Relaxed structures from a DFT study of an O vacancy near the interface of SiO2 on the polar faces of GaN

They can include metastable forms and reference structures, such as a clean host or a free molecule. Learned potentials proposed many of the starting structures, and made any amorphous part.

A periodic cell (Ga158H12N150O145Si66), relaxed in HSE06:
531
Lattice="11.0371 11.4701 0 -11.9201 11.4701 0 0.483 -0.349 25.1699" pbc="T T T"
N 2.284 8.899 0.414
N -3.024 7.217 0.532
N -9.18 8.864 0.45
N -3.473 18.698 0.507
N -6.891 11.13 0.62
N 4.588 11.143 0.612
N -2.099 4.202 0.716
N 3.213 5.766 0.71
N 0.112 6.509 0.721
N -6.072 8.029 0.705
N 5.396 8.038 0.682
N -2.548 15.676 0.711
N 2.776 17.22 0.732
N -0.33 17.968 0.729
N -0.778 9.59 0.835
N 1.451 11.965 0.841
N -5.683 16.374 0.753
N 5.804 16.371 0.765
N -1.215 21.052 0.833
N -1.169 1.206 0.915
N 1.005 3.489 0.855
N -3.766 10.37 0.862
N 7.715 10.37 0.852
N -10.037 11.944 0.859
N -1.619 12.679 0.917
N -4.733 13.414 0.91
N 6.753 13.416 0.912
N 0.561 14.963 0.864
N -7.819 14.214 0.976
N 3.662 14.21 0.975
Ga -7.411 9.364 1.232
Ga 4.059 9.377 1.209
Ga -3.467 5.448 1.283
Ga 1.872 7.1 1.254
Ga -1.23 7.76 1.265
Ga -4.285 8.563 1.338
Ga 7.186 8.566 1.324
Ga -10.455 10.104 1.327
Ga 1.019 10.124 1.315
Ga -3.916 16.926 1.267
Ga 1.432 18.548 1.276
Ga -1.674 19.225 1.257
Ga -2.504 2.45 1.446
Ga 2.757 4.024 1.435
Ga -0.357 4.764 1.366
Ga 4.987 6.228 1.368
Ga -5.168 11.602 1.398
Ga 6.314 11.604 1.392
Ga -8.208 12.373 1.36
Ga 3.274 12.376 1.367
Ga -2.954 13.924 1.445
Ga 2.315 15.483 1.447
Ga -0.807 16.229 1.373
Ga 4.551 17.69 1.385
Ga 0.56 1.723 1.504
Ga -2.034 10.911 1.505
Ga 9.45 10.907 1.498
Ga 0.112 13.196 1.501
Ga -6.049 14.677 1.531
Ga 5.432 14.673 1.533
N 1.891 7.07 3.241
N -7.394 9.332 3.229
N 4.082 9.336 3.213
N -1.677 19.261 3.246
N -0.337 4.743 3.323
N -3.425 5.51 3.268
N -6.499 6.271 3.323
N 4.977 6.275 3.309
N -1.234 7.793 3.251
N -4.295 8.55 3.289
N 7.181 8.551 3.276
N -10.462 10.084 3.287
N 1.014 10.091 3.276
N 6.304 11.606 3.349
N -8.248 12.376 3.338
N 3.23 12.377 3.34
N -0.782 16.209 3.328
N -3.87 16.983 3.257
N 1.45 18.531 3.257
N 0.578 1.694 3.423
N -2.531 2.453 3.396
N 2.76 3.998 3.368
N -2.069 10.861 3.426
N 9.412 10.86 3.42
N -5.176 11.605 3.355
N 0.134 13.163 3.421
N -2.977 13.925 3.395
N -6.06 14.679 3.443
N 5.42 14.676 3.446
N 2.318 15.463 3.378
Ga 3.207 5.791 3.943
Ga 0.116 6.541 3.903
Ga -2.977 7.276 3.944
Ga -6.071 8.063 3.93
Ga 5.404 8.067 3.917
Ga -9.136 8.829 3.936
Ga 2.341 8.835 3.926
Ga -0.742 9.557 3.948
Ga -0.329 18.008 3.907
Ga -3.422 18.747 3.935
Ga -1.184 21.024 3.947
Ga -1.195 1.184 4.026
Ga 0.995 3.492 3.997
Ga -2.107 4.256 3.967
Ga -5.169 5.012 3.987
Ga -3.85 10.329 3.977
Ga 7.63 10.329 3.969
Ga -6.942 11.094 3.965
Ga 4.538 11.093 3.96
Ga -10.014 11.862 3.967
Ga 1.462 11.864 3.967
Ga -1.639 12.656 4.027
Ga -4.738 13.386 4.013
Ga 6.744 13.385 4.012
Ga -7.845 14.167 4.002
Ga 3.636 14.166 4.008
Ga 0.55 14.959 4
Ga -2.555 15.727 3.965
Ga -5.614 16.486 3.978
Ga 2.768 17.255 3.954
N 0.994 3.472 5.927
N -2.11 4.254 5.916
N -5.178 5.011 5.932
N 3.223 5.774 5.89
N 0.123 6.532 5.876
N -2.977 7.285 5.905
N -6.057 8.057 5.901
N 5.42 8.059 5.89
N -9.132 8.835 5.896
N 2.346 8.838 5.888
N -0.734 9.565 5.9
N -3.848 10.329 5.931
N 7.632 10.33 5.924
N -6.938 11.097 5.928
N 4.541 11.097 5.922
N -10.029 11.859 5.919
N 1.449 11.859 5.918
N -4.752 13.393 5.947
N 6.73 13.394 5.947
N 0.551 14.94 5.929
N -2.555 15.724 5.914
N -5.621 16.482 5.924
N 2.783 17.241 5.898
N -0.319 18.001 5.878
N -3.419 18.756 5.897
N -1.176 21.034 5.899
N -1.638 12.641 5.972
N 9.842 12.641 5.971
N -7.848 14.173 5.951
N 3.632 14.172 5.956
Ga -0.334 4.741 6.529
Ga 1.902 7.048 6.501
Ga -1.211 7.798 6.536
Ga -2.068 10.826 6.544
Ga 9.412 10.825 6.542
Ga -2.986 13.93 6.535
Ga 8.495 13.93 6.536
Ga -0.778 16.209 6.528
Ga 1.461 18.515 6.505
Ga -1.654 19.268 6.534
Ga 0.592 1.681 6.563
Ga 2.747 4.004 6.553
Ga -3.428 5.516 6.593
Ga 4.978 6.281 6.565
Ga -4.295 8.553 6.573
Ga 7.183 8.554 6.563
Ga -7.37 9.317 6.575
Ga 4.107 9.318 6.568
Ga 1.012 10.088 6.572
Ga -5.169 11.606 6.568
Ga 6.311 11.606 6.563
Ga -8.273 12.371 6.554
Ga 3.206 12.37 6.553
Ga 0.149 13.15 6.564
Ga -6.067 14.695 6.552
Ga 5.414 14.695 6.556
Ga 2.304 15.473 6.556
Ga -3.872 16.988 6.587
Ga 4.538 17.749 6.575
Ga 0.57 21.558 6.572
N 1.925 7.048 8.429
N 1.485 18.515 8.431
N 0.607 1.671 8.519
N 2.717 4.012 8.493
N -0.34 4.717 8.472
N 4.986 6.273 8.528
N -1.218 7.8 8.49
N -4.285 8.556 8.537
N 7.195 8.557 8.527
N -7.352 9.315 8.55
N 4.125 9.316 8.543
N 1.014 10.093 8.547
N -2.046 10.81 8.493
N 9.435 10.81 8.491
N -5.158 11.608 8.523
N 6.322 11.609 8.518
N -8.278 12.373 8.505
N 3.2 12.372 8.503
N 0.164 13.138 8.519
N -3.002 13.924 8.461
N 8.48 13.926 8.462
N -6.078 14.7 8.498
N 5.402 14.701 8.501
N 2.274 15.483 8.496
N -0.782 16.186 8.47
N -3.89 16.981 8.549
N 4.545 17.743 8.537
N -1.659 19.27 8.488
N 0.573 21.564 8.546
N -3.448 5.51 8.556
Ga 0.156 6.522 8.998
Ga -1.653 12.643 9.006
Ga 9.827 12.644 9.006
Ga -0.285 17.99 8.994
Ga -2.108 4.223 9.127
Ga 2.331 8.797 9.137
Ga -6.934 11.133 9.122
Ga 4.545 11.133 9.116
Ga -4.759 13.418 9.125
Ga 6.722 13.419 9.123
Ga -7.872 14.2 9.058
Ga 3.606 14.199 9.055
Ga -2.551 15.692 9.12
Ga 1.89 20.266 9.135
Ga 0.974 3.462 9.181
Ga 3.212 5.774 9.17
Ga -2.969 7.284 9.197
Ga -6.02 8.024 9.208
Ga 5.46 8.026 9.196
Ga -0.732 9.544 9.203
Ga -3.807 10.341 9.164
Ga 7.673 10.341 9.156
Ga -10.014 11.867 9.221
Ga 1.465 11.865 9.223
Ga 0.532 14.929 9.18
Ga -5.658 16.455 9.231
Ga 5.821 16.456 9.241
Ga 2.771 17.243 9.178
Ga -3.41 18.754 9.189
Ga -1.171 21.014 9.202
N 0.22 6.521 10.863
N -1.686 12.652 10.88
N 9.794 12.653 10.881
N -7.932 14.227 10.942
N 3.546 14.228 10.937
N -0.219 17.987 10.859
N -2.122 4.206 11.066
N 3.227 5.765 11.094
N 2.374 8.801 11.086
N -3.737 10.366 11.111
N 7.745 10.366 11.102
N -6.945 11.147 11.104
N 4.536 11.148 11.098
N -4.796 13.423 11.074
N 6.685 13.425 11.069
N -2.565 15.674 11.057
N 2.785 17.235 11.104
N 1.931 20.269 11.079
N 0.896 3.431 11.203
N -2.97 7.268 11.172
N -5.998 8.046 11.232
N 5.485 8.05 11.214
N -0.686 9.486 11.244
N 0.454 14.896 11.199
N -5.702 16.422 11.241
N -3.409 18.738 11.165
N -1.122 20.953 11.247
N -9.989 11.876 11.276
N 1.49 11.873 11.278
N 5.776 16.424 11.253
Ga -7.354 9.338 11.466
Ga 4.13 9.339 11.46
Ga -0.376 4.845 11.601
Ga -2.998 13.883 11.649
Ga -0.818 16.309 11.592
Ga 0.437 1.573 11.688
Ga -1.132 7.596 11.664
Ga -1.938 10.908 11.662
Ga 9.542 10.906 11.662
Ga -5.121 11.627 11.695
Ga 6.361 11.628 11.683
Ga -8.173 12.516 11.727
Ga 3.307 12.516 11.722
Ga -0.007 13.04 11.695
Ga 8.483 13.882 11.652
Ga -6.2 14.586 11.716
Ga 5.278 14.586 11.711
Ga -1.571 19.063 11.656
Ga 2.716 3.997 11.78
Ga -3.459 5.448 11.771
Ga 1.894 6.999 11.774
Ga 2.272 15.464 11.779
Ga -3.9 16.917 11.758
Ga 1.45 18.471 11.773
Ga 4.917 6.263 11.945
Ga -4.208 8.617 11.879
Ga 7.273 8.618 11.868
Ga 1.097 10.033 11.921
Ga 0.664 21.504 11.919
Ga 4.471 17.73 11.972
O -1.292 17.506 13.044
O -0.857 6.053 13.053
O -0.936 11.821 13.162
O 10.531 11.797 13.162
O -7.04 13.512 13.203
O 4.439 13.515 13.188
H 2.73 3.921 13.31
H 1.668 6.929 13.286
H 2.277 15.388 13.308
H 1.224 18.424 13.287
O -5.267 11.299 13.435
O 6.219 11.31 13.424
O -2.965 13.461 13.411
O 8.515 13.454 13.412
O -3.731 16.769 13.547
O -3.291 5.311 13.562
O -4.069 8.936 13.671
O 7.412 8.943 13.658
O -9.91 9.791 13.651
O 1.47 9.756 13.668
O 4.813 6.355 13.77
O 4.358 17.805 13.804
Si -1.869 5.572 14.244
Si -2.079 12.401 14.229
Si 9.398 12.393 14.23
Si -2.313 17.038 14.231
Si -4.382 10.358 14.385
Si 7.089 10.36 14.378
O -2.949 11.111 14.698
O 8.517 11.115 14.717
Si -6.957 13.878 14.809
Si 4.516 13.885 14.791
O -1.32 4.232 14.933
O -8.284 8.046 14.918
O 3.181 8.056 14.872
Si 2.4 9.468 14.936
O 3.56 10.614 14.942
O -5.858 15.089 14.876
O 5.617 15.093 14.863
Si -9.049 9.468 14.959
O -7.89 10.604 15.049
O -1.776 15.71 14.952
Si 3.946 6.652 15.098
Si 3.484 18.093 15.134
O 2.833 5.468 15.298
O -1.852 6.787 15.312
O -8.403 14.368 15.337
O 3.065 14.365 15.312
O 2.348 16.926 15.299
O -2.294 18.277 15.27
O -0.88 1.667 15.445
O -1.346 13.141 15.46
O 0.99 3.488 15.658
O 6.123 10.24 15.685
O -5.314 10.253 15.717
O -6.478 12.66 15.744
O 4.987 12.655 15.711
O 0.532 14.941 15.665
Si -0.574 3.191 15.912
Si 2.497 4.013 15.915
Si 4.752 11.066 15.947
Si -1.033 14.663 15.925
Si 2.039 15.463 15.912
O -4.121 5.822 16.049
Si -6.681 11.071 16.018
O -4.548 17.292 16.024
Si -5.144 15.769 16.163
Si 6.341 15.756 16.155
O 1.579 9.511 16.312
O 1.096 20.969 16.289
Si -3.396 18.385 16.433
O 4.795 6.768 16.516
Si -2.958 6.907 16.471
O -6.745 6.688 16.584
O -3.247 8.489 16.71
O 8.194 8.488 16.661
O 7.482 14.742 16.669
O -4.015 14.76 16.707
O -1.402 21.28 16.845
O -0.921 9.822 16.854
O 5.194 15.834 17.3
O -6.297 15.902 17.297
O -1.121 3.33 17.447
O 2.599 4.124 17.499
Si 0.538 9.499 17.519
Si -2.384 9.61 17.518
Si 9.042 9.607 17.485
O 4.26 10.79 17.458
O -1.57 14.814 17.463
O 2.172 15.545 17.495
Si 0.067 21.003 17.5
O -7.105 10.802 17.551
O -3.283 10.939 17.717
O 8.133 10.928 17.668
Si 5.274 5.927 17.839
O -2.392 6.412 17.901
Si 4.798 17.297 17.888
O -2.801 17.907 17.857
Si -2.65 3.16 18.015
Si -3.097 14.669 18.044
O 0.53 8.037 18.248
O 0.108 19.59 18.311
O -10.545 10.748 18.501
O 0.967 10.646 18.597
O -4.912 6.342 18.714
O 6.606 6.414 18.677
O 8.149 13.241 18.779
O -3.349 13.286 18.813
Si 2.767 4.836 18.916
O 4.058 5.82 18.892
Si 2.26 16.223 18.936
O -1.985 9.175 19.032
O 9.408 9.173 19.008
Si 4.455 11.285 18.983
Si 7.593 11.743 18.973
Si -3.78 11.754 19.039
O 3.621 17.113 18.979
O -3.138 4.285 19.08
Si -3.378 5.887 19.076
Si -6.913 11.225 19.1
O 6.009 11.675 19.141
O -3.559 15.82 19.097
Si -3.782 17.427 19.056
O 3.625 12.662 19.209
O 1.012 17.214 19.216
O 1.466 5.727 19.278
O -5.351 11.578 19.302
O -7.768 12.581 19.354
Si 0.957 7.229 19.59
Si 0.565 18.719 19.602
O 2.998 3.602 19.909
O 2.267 14.96 19.93
O -7.401 9.973 20.035
O 3.965 10.083 19.979
Si -10.679 11.291 20.025
O 1.735 1.349 20.223
O 2.193 8.037 20.24
Si 1.041 10.965 20.212
O 1.853 19.453 20.247
Si 9.474 10.094 20.346
O 8.193 11.067 20.323
O -3.013 11.172 20.349
Si -8.712 13.526 20.28
Si 2.75 13.472 20.31
Si -1.89 10.021 20.415
O -3.311 18.094 20.441
O -2.917 6.505 20.484
O 10.739 11.09 20.456
O 1.451 12.511 20.547
O -0.3 7.09 20.63
O -0.471 10.715 20.742
O -0.676 18.574 20.656
Si -8.585 9.317 20.941
Si 2.725 9.449 20.857
O -9.772 10.408 21.019
Si -1.759 7.282 21.301
Si -2.141 18.826 21.289
O -2.123 8.846 21.48
O -2.401 20.417 21.467
O 3.679 13.735 21.605
O -7.964 13.665 21.701
O 3.135 9.027 22.397
O -6.561 11.523 22.362
O 4.916 11.541 22.36
O -8.235 8.9 22.476
O -1.836 6.719 22.842
Si -7.085 12.956 22.831
Si 4.428 12.991 22.809
O -2.28 18.233 22.815
O -5.747 8.961 23.425
O 5.69 8.981 23.404
O 4.923 4.515 23.503
O 1.095 7.687 23.517
O 4.483 15.953 23.525
O 0.68 19.124 23.534
O -1.686 2.247 23.63
O -0.407 4.602 23.565
O 2.324 5.082 23.553
O -5.885 13.736 23.595
O -2.155 13.72 23.631
O 5.628 13.73 23.612
O -0.867 16.08 23.553
O 1.892 16.522 23.576
O 1.124 1.184 23.746
O -3.107 4.43 23.661
O -4.508 6.566 23.678
O 6.958 6.587 23.652
Si 2.251 8.759 23.749
O -3.561 15.912 23.652
O 4.255 6.948 23.788
O 8.301 8.651 23.826
O 1.608 10.268 23.839
Ga -5.878 10.699 23.8
O -1.577 10.661 23.841
Ga 5.603 10.718 23.791
O 9.908 10.661 23.844
O -4.135 11.22 23.826
O 7.348 11.233 23.823
O 0.655 12.713 23.774
O 3.837 18.387 23.825
Si 1.853 20.17 23.793
Ga 0.759 5.928 23.929
O -3.153 8.631 23.866
O -9.811 10.206 23.875
O 3.228 12.582 23.901
Ga 0.327 17.372 23.94
Si -3.405 18.534 23.935
Si -2.953 7.044 23.963
O -8.216 12.509 23.973
Ga -5.323 15.5 23.973
Ga 6.17 15.5 23.986
Ga -0.622 0.902 24.11
Si -1.679 3.782 24.063
Si 3.772 5.417 24.082
Si -5.742 7.565 24.107
Si 5.72 7.582 24.081
Ga -1.086 12.377 24.11
Si -2.136 15.258 24.058
Si 3.339 16.861 24.108
Si -3.037 10.168 24.264
Si 8.443 10.178 24.255
Si -9.603 11.752 24.272
Si 1.864 11.807 24.258
H 1.495 3.085 25.003
H -0.36 9.362 24.991
H 1.051 14.556 25.013
H -0.786 20.825 24.989
H -4.28 13.033 25.056
H 7.202 13.037 25.057
H -7.252 13.882 25.133
H 4.223 13.88 25.131
